Relaxed point defects in Sr8As5Br (I-4)

Each is one defect in a periodic cell, named by the atoms that it adds and removes. Nearby atoms may have rearranged, and its site needn't be the most stable one. Unless it was free, the lattice is the bulk crystal's, which may come from another functional.

One Sr vacancy (As25Br5Sr39, net moment 0.8 μB), relaxed in r2SCAN+rVV10:
69
Lattice="0 9.4608 9.4307 -9.4608 9.4608 18.8615 4.7304 14.1912 33.0076" pbc="T T T"
Sr -0.69 6.469 8.872
Sr -0.373 8.626 12.451
Sr -3.954 7.677 13.446
As -1.193 7.16 15.215
Sr 1.648 8.765 16.036
Sr -1.629 10.162 16.002
Br -4.742 9.433 16.521
As -2.354 12.941 17.711
Sr 0.678 12.397 18.246
As 0.013 9.445 18.911
Sr -2.958 10.134 19.515
As -5.818 11.848 19.843
Sr -3.116 13.512 20.668
Br 0.012 14.196 21.214
Sr 0.644 11.098 21.769
As -2.42 10.727 22.469
Sr -5.747 11.225 22.787
As -4.762 14.168 23.541
Sr -1.8 13.553 24.178
Sr -7.712 14.828 24.195
Sr 1.78 14.866 24.203
As 1.248 11.817 24.698
Sr -5.401 12.537 26.415
Sr -4.075 15.805 26.444
As -2.374 12.96 27.138
As -7.088 15.394 27.151
As 2.369 15.421 27.179
Sr 0.677 12.422 27.64
Sr -0.682 15.978 27.615
Sr -6.525 18.292 28.976
As -3.462 16.532 29.396
Sr 3.142 14.844 30.141
Sr -6.332 14.865 30.109
Br 0.004 14.193 30.619
Sr -0.637 17.296 31.167
As 2.377 17.65 31.923
As -6.904 17.557 31.971
Sr -3.947 17.15 32.377
Sr 1.797 14.86 33.671
As -1.245 16.575 34.124
As -8.276 21.215 34.157
Sr -1.617 19.628 34.827
Sr 1.62 18.237 34.859
Br -4.701 18.893 35.46
As -0.022 18.946 37.713
Sr 2.978 18.201 38.311
Sr -6.492 18.232 38.425
Sr -2.973 19.58 38.378
As -5.966 21.284 38.843
As 3.479 21.259 38.848
Sr -3.109 22.962 39.535
Sr 0.697 20.524 40.582
As -2.352 20.208 41.303
Sr -5.395 20.658 41.796
As -4.712 23.633 42.434
Sr -1.754 22.977 43.089
As 1.209 21.297 43.508
Sr -5.39 22.005 45.328
Sr -4.076 25.255 45.362
As -2.356 22.401 46.036
As 2.217 24.978 46.085
Sr -0.744 25.433 46.516
As -3.502 26.001 48.348
Sr -3.111 22.935 48.996
Sr -0.679 26.769 49.966
Sr -4.038 26.485 51.496
Sr -1.612 29.051 53.67
Br -4.72 28.413 54.226
As -4.733 33.02 61.19
